Relaxed crystal structures

In5Sb3S3 (Pmm2), relaxed in r2SCAN+rVV10:
{"group": "Pmm2", "cell": {"a": 4.364, "b": 13.019, "c": 6.275}, "sites": [["In", "1a", 0, 0, 0], ["In", "2g", 0, 0.3522, 0.0617], ["In", "2h", 0.5, 0.1857, 0.506], ["Sb", "1c", 0.5, 0, 0.2739], ["Sb", "2g", 0, 0.1854, 0.7778], ["S", "1b", 0, 0.5, 0.8331], ["S", "2h", 0.5, 0.3462, 0.2862]]}

Ga5As3S3 (Pmm2), relaxed in r2SCAN+rVV10:
{"group": "Pmm2", "cell": {"a": 3.867, "b": 11.552, "c": 5.535}, "sites": [["Ga", "1a", 0, 0, 0], ["Ga", "2g", 0, 0.3466, 0.0275], ["Ga", "2h", 0.5, 0.1757, 0.5042], ["As", "1c", 0.5, 0, 0.2606], ["As", "2g", 0, 0.1772, 0.7638], ["S", "1b", 0, 0.5, 0.7901], ["S", "2h", 0.5, 0.3427, 0.2763]]}

Ga5Sb3S3 (Pmm2), relaxed in r2SCAN+rVV10:
{"group": "Pmm2", "cell": {"a": 4.076, "b": 12.124, "c": 5.874}, "sites": [["Ga", "1a", 0, 0, 0], ["Ga", "2g", 0, 0.3516, 0.0613], ["Ga", "2h", 0.5, 0.1868, 0.5038], ["Sb", "1c", 0.5, 0, 0.2715], ["Sb", "2g", 0, 0.1853, 0.7743], ["S", "1b", 0, 0.5, 0.8434], ["S", "2h", 0.5, 0.3449, 0.2862]]}

Ga5N3S3 (Pmm2), relaxed in r2SCAN+rVV10:
{"group": "Pmm2", "cell": {"a": 3.363, "b": 10.23, "c": 4.76}, "sites": [["Ga", "1a", 0, 0, 0], ["Ga", "2g", 0, 0.3189, 0.9322], ["Ga", "2h", 0.5, 0.1455, 0.5028], ["N", "1c", 0.5, 0, 0.2355], ["N", "2g", 0, 0.1494, 0.7324], ["S", "1b", 0, 0.5, 0.6793], ["S", "2h", 0.5, 0.3315, 0.2468]]}
